Relaxed structures: P4/nmm BaHBr(001) on Ia-3 Lu2O3(100)

5 cells of BaHBr(001) on 1 of Lu2O3(100), with [2-10] along [001]; the film is strained by +1.4% and +1.4% in the plane and −1.3% along its normal. The learned potential PET-MAD placed the film on the substrate, for up to three pairs of terminations. DFT then relaxed up to 6 Å on each side of the interface, with the rest of the substrate held and the rest of the film rigid, and the same atoms of each slab alone.

The interface (30 Ba, 30 Br, 30 H, 64 Lu and 96 O atoms), relaxed in r2SCAN+rVV10:
250
Lattice="10.2395 0 0 0 10.2395 0 0 0 57.6" pbc="T T F"
O 6.517 3.846 6.989
O 8.832 6.405 6.986
Lu 7.676 5.127 8.128
Lu 5.659 2.553 8.222
Lu 9.704 7.688 8.224
Lu 2.559 0.004 8.615
O 3.798 1.747 9.009
O 1.325 8.504 9.009
O 6.686 1.093 9.298
O 9.054 3.707 9.282
O 6.299 6.54 9.279
O 8.674 9.147 9.296
O 1.27 1.055 9.789
O 6.228 3.75 9.827
O 9.127 6.491 9.825
O 3.849 9.192 9.79
Lu 7.818 2.479 10.521
Lu 7.538 7.766 10.519
Lu 5.226 0.359 10.63
Lu 10.132 9.886 10.63
Lu 2.593 2.447 10.715
Lu 9.99 4.841 10.747
Lu 5.369 5.402 10.747
Lu 2.527 7.798 10.716
O 9.189 1.201 11.712
O 3.978 3.891 11.667
O 1.143 6.353 11.666
O 6.17 9.043 11.713
O 3.575 1.12 11.995
O 1.203 3.571 11.963
O 3.92 6.671 11.961
O 1.545 9.122 11.995
O 6.389 1.565 12.142
O 8.62 3.979 12.077
O 6.742 6.266 12.075
O 8.974 8.679 12.142
Lu 7.679 0.001 12.924
Lu 2.561 5.123 12.853
Lu 4.814 2.562 13.233
Lu 9.9 2.554 13.241
Lu 0.304 7.681 13.233
Lu 5.458 7.688 13.24
Lu 2.559 0 13.588
Lu 7.678 5.121 13.628
O 1.23 1.562 14.376
O 6.349 3.558 14.376
O 9.01 6.682 14.376
O 3.89 8.678 14.376
O 8.678 1.11 14.496
O 3.558 4.01 14.496
O 1.562 6.229 14.496
O 6.682 9.13 14.496
O 4.01 1.23 14.828
O 9.13 3.89 14.828
O 6.229 6.349 14.828
O 1.11 9.01 14.828
Lu 0 0.339 15.826
Lu 2.56 2.56 15.826
Lu 7.68 2.56 15.826
Lu 5.12 4.78 15.826
Lu 0 5.459 15.826
Lu 2.56 7.68 15.826
Lu 7.68 7.68 15.826
Lu 5.12 9.9 15.826
O 6.229 1.23 16.824
O 1.11 3.89 16.824
O 4.01 6.349 16.824
O 9.13 9.01 16.824
O 1.562 1.11 17.156
O 6.682 4.01 17.156
O 8.678 6.229 17.156
O 3.558 9.13 17.156
O 9.01 1.562 17.277
O 3.89 3.558 17.277
O 1.23 6.682 17.277
O 6.349 8.678 17.277
Lu 7.68 0 18.047
Lu 2.56 5.12 18.047
Lu 0.339 2.56 18.386
Lu 5.459 2.56 18.386
Lu 4.78 7.68 18.386
Lu 9.9 7.68 18.386
Lu 2.56 0 18.726
Lu 7.68 5.12 18.726
O 3.89 1.562 19.496
O 9.01 3.558 19.496
O 6.349 6.682 19.496
O 1.23 8.678 19.496
O 6.682 1.11 19.616
O 1.562 4.01 19.616
O 3.558 6.229 19.616
O 8.678 9.13 19.616
O 1.11 1.23 19.948
O 6.229 3.89 19.948
O 9.13 6.349 19.948
O 4.01 9.01 19.948
Lu 5.12 0.339 20.946
Lu 2.56 2.56 20.946
Lu 7.68 2.56 20.946
Lu 0 4.78 20.946
Lu 5.12 5.459 20.946
Lu 2.56 7.68 20.946
Lu 7.68 7.68 20.946
Lu 0 9.9 20.946
O 9.13 1.23 21.944
O 4.01 3.89 21.944
O 1.11 6.349 21.944
O 6.229 9.01 21.944
O 3.558 1.11 22.276
O 8.678 4.01 22.276
O 6.682 6.229 22.276
O 1.562 9.13 22.276
O 6.349 1.562 22.396
O 1.23 3.558 22.396
O 3.89 6.682 22.396
O 9.01 8.678 22.396
Lu 7.679 0 23.13
Lu 2.56 5.119 23.12
Lu 4.767 2.546 23.513
Lu 9.93 2.559 23.515
Lu 0.353 7.69 23.514
Lu 5.43 7.678 23.515
Lu 2.561 10.237 23.849
Lu 7.68 5.117 23.911
O 1.253 1.558 24.613
O 3.868 8.677 24.617
O 8.697 1.093 24.704
O 3.498 3.975 24.67
O 1.622 6.261 24.672
O 6.663 9.144 24.704
O 6.306 3.583 24.771
O 9.056 6.649 24.77
O 4.052 1.204 25.044
O 1.071 9.03 25.044
O 9.093 3.872 25.088
O 6.267 6.362 25.086
Lu 7.692 2.382 25.964
Lu 4.87 4.828 25.984
Lu 0.252 5.404 25.987
Lu 7.67 7.851 25.958
Lu 0.068 0.35 26.1
Lu 5.053 9.883 26.105
Lu 2.66 2.48 26.187
Lu 2.46 7.754 26.192
O 6.409 1.037 26.972
O 1.135 3.789 26.956
O 3.986 6.441 26.951
O 8.957 9.191 26.967
O 1.525 1.138 27.425
O 3.894 3.699 27.426
O 1.23 6.529 27.432
O 3.602 9.089 27.434
O 8.956 1.709 27.536
O 6.41 8.518 27.534
Lu 7.685 10.231 28.186
Lu 0.445 2.521 28.481
Lu 2.564 5.111 28.468
Lu 4.687 7.7 28.479
O 1.222 3.987 29.719
O 3.935 6.214 29.711
Br 9.466 0.802 30.632
Br 5.933 9.373 30.642
Br 7.704 5.07 30.938
Br 3.785 2.801 31.241
Br 1.375 7.35 31.246
Ba 0.602 4.15 32.081
Ba 4.563 6 32.068
Ba 6.694 2.058 32.316
Ba 8.708 8.093 32.307
Ba 2.583 10.195 32.264
H 1.483 1.942 33.537
H 3.683 8.204 33.534
H 4.689 0.854 33.619
H 8.761 3 33.57
H 2.585 5.074 33.6
H 6.644 7.146 33.564
H 0.473 9.294 33.616
H 7.702 10.193 33.572
H 5.695 4.023 33.656
H 9.707 6.127 33.654
Ba 3.595 3.02 34.933
Ba 1.571 7.128 34.932
Ba 7.702 5.074 34.99
Ba 9.745 1.014 35.057
Ba 5.66 9.13 35.056
Br 6.679 2 36.068
Br 0.535 4.048 36.068
Br 4.631 6.096 36.068
Br 8.726 8.144 36.068
Br 2.583 10.192 36.068
Br 9.751 0.976 38.359
Br 3.607 3.024 38.359
Br 7.703 5.072 38.359
Br 1.559 7.12 38.359
Br 5.655 9.168 38.359
Ba 6.678 2 39.434
Ba 0.535 4.048 39.434
Ba 4.631 6.096 39.434
Ba 8.726 8.144 39.434
Ba 2.583 10.192 39.434
H 4.629 0.978 40.836
H 1.559 2.001 40.836
H 8.725 3.026 40.836
H 5.655 4.049 40.836
H 2.581 5.074 40.836
H 9.751 6.097 40.836
H 6.677 7.122 40.836
H 3.607 8.144 40.836
H 0.533 9.169 40.836
H 7.703 10.192 40.836
Ba 9.751 0.978 42.238
Ba 3.607 3.026 42.238
Ba 7.703 5.074 42.238
Ba 1.559 7.122 42.238
Ba 5.655 9.169 42.238
Br 6.679 2 43.312
Br 0.535 4.048 43.312
Br 4.631 6.096 43.312
Br 8.726 8.144 43.312
Br 2.583 10.192 43.312
Br 9.751 0.976 45.603
Br 3.607 3.024 45.603
Br 7.703 5.072 45.603
Br 1.559 7.12 45.603
Br 5.655 9.168 45.603
Ba 6.673 2.003 46.665
Ba 0.529 4.051 46.665
Ba 4.625 6.099 46.665
Ba 8.72 8.146 46.665
Ba 2.577 10.194 46.665
H 4.63 0.978 48.054
H 1.554 1.999 48.053
H 8.726 3.026 48.054
H 5.649 4.047 48.053
H 2.582 5.074 48.054
H 9.745 6.095 48.053
H 6.678 7.122 48.054
H 3.601 8.143 48.053
H 0.534 9.17 48.054
H 7.697 10.19 48.053
Ba 9.75 0.98 49.433
Ba 3.607 3.028 49.433
Ba 7.702 5.076 49.433
Ba 1.559 7.124 49.433
Ba 5.655 9.172 49.433
Br 6.678 2.002 50.578
Br 0.534 4.05 50.578
Br 4.63 6.098 50.578
Br 8.726 8.146 50.578
Br 2.582 10.194 50.578

The strained slab of P4/nmm BaHBr(001) alone (30 Ba, 30 Br and 30 H atoms), relaxed in r2SCAN+rVV10:
90
Lattice="10.2395 0 0 0 10.2395 0 0 0 33.6" pbc="T T F"
Br 9.755 0.959 7.065
Br 3.614 3.008 7.064
Br 7.706 5.055 7.068
Br 1.563 7.102 7.065
Br 5.66 9.152 7.068
Ba 6.684 1.986 8.206
Ba 0.54 4.035 8.205
Ba 4.635 6.083 8.208
Ba 8.732 8.132 8.206
Ba 2.587 10.18 8.204
H 4.633 0.959 9.582
H 1.563 1.985 9.579
H 8.729 3.004 9.584
H 5.658 4.031 9.582
H 2.585 5.054 9.583
H 9.754 6.079 9.581
H 6.68 7.108 9.585
H 3.611 8.126 9.58
H 0.538 9.15 9.582
H 7.707 10.176 9.581
Ba 9.755 0.962 10.963
Ba 3.612 3.009 10.963
Ba 7.708 5.057 10.962
Ba 1.563 7.105 10.963
Ba 5.659 9.15 10.962
Br 6.684 1.981 12.026
Br 0.54 4.029 12.026
Br 4.636 6.076 12.026
Br 8.732 8.124 12.026
Br 2.588 10.172 12.026
Br 9.756 0.957 14.317
Br 3.612 3.005 14.317
Br 7.708 5.052 14.317
Br 1.564 7.1 14.317
Br 5.66 9.148 14.317
Ba 6.684 1.98 15.392
Ba 0.54 4.028 15.392
Ba 4.636 6.076 15.392
Ba 8.732 8.124 15.392
Ba 2.588 10.172 15.392
H 4.634 0.958 16.794
H 1.564 1.981 16.793
H 8.73 3.006 16.794
H 5.66 4.029 16.793
H 2.587 5.054 16.794
H 9.756 6.077 16.793
H 6.682 7.102 16.794
H 3.612 8.125 16.793
H 0.539 9.15 16.794
H 7.708 10.173 16.793
Ba 9.756 0.958 18.195
Ba 3.612 3.006 18.195
Ba 7.708 5.054 18.195
Ba 1.564 7.102 18.195
Ba 5.66 9.15 18.195
Br 6.684 1.981 19.27
Br 0.54 4.029 19.27
Br 4.636 6.076 19.27
Br 8.732 8.124 19.27
Br 2.588 10.172 19.27
Br 9.756 0.957 21.561
Br 3.612 3.005 21.561
Br 7.708 5.052 21.561
Br 1.564 7.1 21.561
Br 5.66 9.148 21.561
Ba 6.678 1.983 22.623
Ba 0.534 4.031 22.623
Ba 4.63 6.079 22.623
Ba 8.726 8.127 22.623
Ba 2.582 10.175 22.623
H 4.635 0.959 24.012
H 1.559 1.979 24.011
H 8.731 3.007 24.012
H 5.654 4.027 24.011
H 2.587 5.054 24.012
H 9.75 6.075 24.011
H 6.683 7.102 24.012
H 3.607 8.123 24.011
H 0.539 9.15 24.012
H 7.702 10.171 24.011
Ba 9.755 0.961 25.391
Ba 3.612 3.009 25.391
Ba 7.708 5.057 25.391
Ba 1.564 7.104 25.391
Ba 5.66 9.152 25.391
Br 6.683 1.983 26.536
Br 0.539 4.031 26.536
Br 4.635 6.079 26.536
Br 8.731 8.126 26.536
Br 2.587 10.174 26.536

The interface (30 Ba, 30 Br, 30 H, 64 Lu and 96 O atoms), relaxed in r2SCAN+rVV10:
250
Lattice="10.2395 0 0 0 10.2395 0 0 0 57.6" pbc="T T F"
O 8.641 6.395 7.094
Lu 4.771 7.437 8.3
Lu 9.754 7.615 8.301
Lu 2.535 0.127 8.636
Lu 7.916 5.096 8.55
O 1.357 8.552 9.031
O 6.37 6.756 9.25
O 3.85 1.578 9.27
O 9.248 3.618 9.309
O 3.634 6.191 9.358
O 4.071 9.027 9.394
O 8.786 9.011 9.384
O 6.956 0.855 9.522
O 6.459 3.995 9.739
O 1.242 1.13 9.831
O 9.104 6.34 9.866
Lu 5.287 0.431 10.524
Lu 7.758 2.461 10.484
Lu 5.215 5.334 10.712
Lu 2.547 7.615 10.698
Lu 7.63 7.798 10.738
Lu 10.178 9.929 10.703
Lu 2.668 2.428 10.795
Lu 10.121 4.731 10.85
O 1.131 6.339 11.704
O 9.194 1.216 11.788
O 4.031 3.875 11.757
O 6.14 9.032 11.751
O 1.57 9.105 12.012
O 3.576 1.097 12.087
O 1.256 3.55 12.082
O 8.688 4.011 12.132
O 6.685 6.244 12.072
O 6.373 1.624 12.159
O 3.877 6.683 12.174
O 8.98 8.693 12.223
Lu 7.64 0.053 12.953
Lu 2.584 5.116 12.964
Lu 4.822 2.536 13.304
Lu 9.899 2.548 13.312
Lu 0.331 7.689 13.296
Lu 5.445 7.681 13.295
Lu 2.564 10.225 13.631
Lu 7.667 5.125 13.651
O 1.23 1.562 14.437
O 6.349 3.558 14.437
O 9.01 6.682 14.437
O 3.89 8.678 14.437
O 8.678 1.11 14.557
O 3.558 4.01 14.557
O 1.562 6.229 14.557
O 6.682 9.13 14.557
O 4.01 1.23 14.889
O 9.13 3.89 14.889
O 6.229 6.349 14.889
O 1.11 9.01 14.889
Lu 0 0.339 15.887
Lu 2.56 2.56 15.887
Lu 7.68 2.56 15.887
Lu 5.12 4.78 15.887
Lu 0 5.459 15.887
Lu 2.56 7.68 15.887
Lu 7.68 7.68 15.887
Lu 5.12 9.9 15.887
O 6.229 1.23 16.885
O 1.11 3.89 16.885
O 4.01 6.349 16.885
O 9.13 9.01 16.885
O 1.562 1.11 17.217
O 6.682 4.01 17.217
O 8.678 6.229 17.217
O 3.558 9.13 17.217
O 9.01 1.562 17.338
O 3.89 3.558 17.338
O 1.23 6.682 17.338
O 6.349 8.678 17.338
Lu 7.68 0 18.108
Lu 2.56 5.12 18.108
Lu 0.339 2.56 18.447
Lu 5.459 2.56 18.447
Lu 4.78 7.68 18.447
Lu 9.9 7.68 18.447
Lu 2.56 0 18.787
Lu 7.68 5.12 18.787
O 3.89 1.562 19.557
O 9.01 3.558 19.557
O 6.349 6.682 19.557
O 1.23 8.678 19.557
O 6.682 1.11 19.677
O 1.562 4.01 19.677
O 3.558 6.229 19.677
O 8.678 9.13 19.677
O 1.11 1.23 20.009
O 6.229 3.89 20.009
O 9.13 6.349 20.009
O 4.01 9.01 20.009
Lu 5.12 0.339 21.007
Lu 2.56 2.56 21.007
Lu 7.68 2.56 21.007
Lu 0 4.78 21.007
Lu 5.12 5.459 21.007
Lu 2.56 7.68 21.007
Lu 7.68 7.68 21.007
Lu 0 9.9 21.007
O 9.13 1.23 22.005
O 4.01 3.89 22.005
O 1.11 6.349 22.005
O 6.229 9.01 22.005
O 3.558 1.11 22.337
O 8.678 4.01 22.337
O 6.682 6.229 22.337
O 1.562 9.13 22.337
O 6.349 1.562 22.457
O 1.23 3.558 22.457
O 3.89 6.682 22.457
O 9.01 8.678 22.457
Lu 7.67 0.013 23.223
Lu 2.568 5.123 23.213
Lu 4.786 2.551 23.567
Lu 9.901 2.558 23.556
Lu 0.354 7.693 23.573
Lu 5.416 7.701 23.563
Lu 7.671 5.13 23.912
Lu 2.594 10.189 23.916
O 1.238 1.527 24.612
O 6.363 3.566 24.678
O 3.87 8.631 24.739
O 8.663 1.141 24.832
O 3.551 3.99 24.769
O 1.564 6.237 24.754
O 9.007 6.677 24.799
O 6.655 9.145 24.757
O 4.052 1.214 25.125
O 6.223 6.369 25.099
O 1.085 9.015 25.105
O 9.13 3.904 25.152
Lu 2.569 2.481 26.05
Lu 0.141 5.501 26.022
Lu 7.576 7.823 26.022
Lu 0.037 0.307 26.097
Lu 7.71 2.617 26.117
Lu 5.044 4.88 26.087
Lu 4.971 9.81 26.293
Lu 2.513 7.791 26.391
O 1.129 3.891 27.035
O 9.004 9.108 27
O 3.779 6.199 27.063
O 6.239 1.187 27.284
O 1.447 1.221 27.383
O 6.604 4.035 27.435
O 3.405 9.296 27.448
O 3.85 3.475 27.534
O 6.4 8.676 27.517
O 1.05 6.585 27.587
O 8.895 1.684 27.778
Lu 2.418 5.125 28.25
Lu 7.7 10.096 28.176
Lu 5.467 2.72 28.387
Lu 0.48 2.528 28.518
O 1.741 3.722 29.751
Br 0.695 0.563 30.835
Br 8.902 4.553 30.845
Br 3.091 6.682 30.815
Br 7.205 9.028 30.81
Br 5.165 2.602 31.118
Ba 3.932 9.747 31.709
Ba 10.177 7.678 31.788
Ba 6.072 5.74 32.008
Ba 1.918 3.665 32.059
Ba 8.145 1.633 32.274
H 1.963 8.747 33.235
H 3.02 1.457 33.311
H 8.111 6.789 33.302
H 5.044 7.826 33.28
H 5.997 0.529 33.379
H 4.101 4.712 33.411
H 0.877 5.806 33.372
H 9.164 9.707 33.414
H 10.132 2.624 33.525
H 7.039 3.712 33.48
Ba 2.984 6.745 34.731
Ba 0.974 0.532 34.757
Ba 4.991 2.604 34.783
Ba 9.13 4.729 34.792
Ba 7.072 8.774 34.786
Br 8.103 1.607 35.852
Br 1.959 3.655 35.852
Br 6.055 5.702 35.852
Br 10.15 7.75 35.852
Br 4.007 9.798 35.852
Br 0.935 0.583 38.143
Br 5.031 2.631 38.143
Br 9.127 4.678 38.143
Br 2.983 6.726 38.143
Br 7.079 8.774 38.143
Ba 8.103 1.607 39.218
Ba 1.959 3.654 39.218
Ba 6.055 5.702 39.218
Ba 10.15 7.75 39.218
Ba 4.007 9.798 39.218
H 6.053 0.584 40.62
H 2.983 1.607 40.62
H 10.149 2.632 40.62
H 7.079 3.655 40.62
H 4.005 4.68 40.62
H 0.935 5.703 40.62
H 8.101 6.728 40.62
H 5.031 7.751 40.62
H 1.958 8.776 40.62
H 9.127 9.799 40.62
Ba 0.935 0.584 42.022
Ba 5.031 2.632 42.022
Ba 9.127 4.68 42.022
Ba 2.983 6.728 42.022
Ba 7.079 8.776 42.022
Br 8.103 1.607 43.096
Br 1.959 3.655 43.096
Br 6.055 5.702 43.096
Br 10.15 7.75 43.096
Br 4.007 9.798 43.096
Br 0.935 0.583 45.387
Br 5.031 2.631 45.387
Br 9.127 4.678 45.387
Br 2.983 6.726 45.387
Br 7.079 8.774 45.387
Ba 8.097 1.609 46.449
Ba 1.953 3.657 46.449
Ba 6.049 5.705 46.449
Ba 10.145 7.753 46.449
Ba 4.001 9.801 46.449
H 6.054 0.585 47.839
H 2.978 1.605 47.837
H 10.15 2.633 47.839
H 7.073 3.653 47.837
H 4.006 4.681 47.839
H 0.93 5.701 47.837
H 8.102 6.729 47.839
H 5.026 7.749 47.837
H 1.958 8.776 47.839
H 9.121 9.797 47.837
Ba 0.935 0.587 49.217
Ba 5.031 2.635 49.217
Ba 9.127 4.683 49.217
Ba 2.983 6.731 49.217
Ba 7.079 8.778 49.217
Br 8.102 1.609 50.362
Br 1.958 3.657 50.362
Br 6.054 5.705 50.362
Br 10.15 7.753 50.362
Br 4.006 9.8 50.362
